Relaxed structures: Fm-3m Ag(111) on R-3 ZnTiO3(0001)

3 cells of Ag(111) on 1 of ZnTiO3(0001), with [11-2] along [1-210]; the film is strained by +1.4% and +1.4% in the plane and −0.9% along its normal. The learned potential PET-MAD placed the film on the substrate, for up to three pairs of terminations. DFT then relaxed up to 6 Å on each side of the interface, with the rest of the substrate held and the rest of the film rigid, and the same atoms of each slab alone.

The interface (Ag15O24Ti8Zn8), relaxed in r2SCAN+rVV10:
55
Lattice="5.0694 0 0 -2.5347 4.3902 0 0 0 43.2" pbc="T T F"
Zn 2.531 4.39 7.553
O 3.213 0.046 7.785
O 0.966 1.579 7.787
O 3.417 2.761 7.786
Ti -0.003 2.925 8.611
Ti 2.533 1.462 9.098
O -0.863 1.6 9.964
O 1.575 2.839 9.967
O -0.716 4.333 9.966
Zn 2.534 4.388 10.827
Zn 0 2.926 11.545
O 3.517 0.088 12.387
O 0.852 1.301 12.387
O 3.235 3.002 12.387
Ti 2.535 1.463 13.202
Ti 0 0 13.764
O 1.682 0.163 14.579
O 4.087 1.375 14.579
O 1.835 2.852 14.579
Zn 0 2.927 15.411
Zn 2.535 1.463 16.162
O 0.7 1.538 16.995
O -1.553 3.015 16.995
O 0.852 4.227 16.995
Ti 0 0 17.81
Ti 0 2.927 18.371
O -0.7 1.389 19.186
O 1.682 3.09 19.186
O -0.982 4.302 19.186
Zn 2.535 1.464 20.001
Zn 0 0.001 20.766
O 3.237 0.054 21.602
O 0.962 1.561 21.602
O 3.404 2.778 21.602
Ti 0 2.928 22.499
Ti 2.535 1.465 22.909
O -0.89 1.618 23.782
O 1.579 2.813 23.783
O -0.689 4.353 23.782
Zn 0.001 0.002 24.341
Ag 4.211 1.472 26.419
Ag 1.671 2.911 26.417
Ag -0.838 4.378 26.421
Ag 3.374 0.007 28.715
Ag 0.846 1.473 28.715
Ag -1.69 2.929 28.715
Ag -0.003 0.006 31.036
Ag 2.531 1.47 31.036
Ag -0.003 2.933 31.036
Ag 1.688 0.003 33.361
Ag -0.847 1.466 33.361
Ag 1.688 2.93 33.361
Ag 3.377 0.006 35.692
Ag 0.843 1.469 35.692
Ag -1.692 2.933 35.692

The strained slab of Fm-3m Ag(111) alone (Ag15), relaxed in r2SCAN+rVV10:
15
Lattice="5.0694 0 0 -2.5347 4.3902 0 0 0 22.4" pbc="T T F"
Ag 1.68 0.01 6.548
Ag 4.215 1.469 6.546
Ag 1.678 2.933 6.547
Ag 3.373 0.007 8.881
Ag 0.838 1.471 8.879
Ag 3.372 2.933 8.877
Ag 5.062 0.007 11.198
Ag 2.527 1.47 11.198
Ag -0.007 2.933 11.198
Ag 1.684 0.003 13.522
Ag 4.218 1.467 13.522
Ag 1.684 2.93 13.522
Ag 3.373 0.006 15.854
Ag 0.838 1.47 15.854
Ag 3.373 2.933 15.854
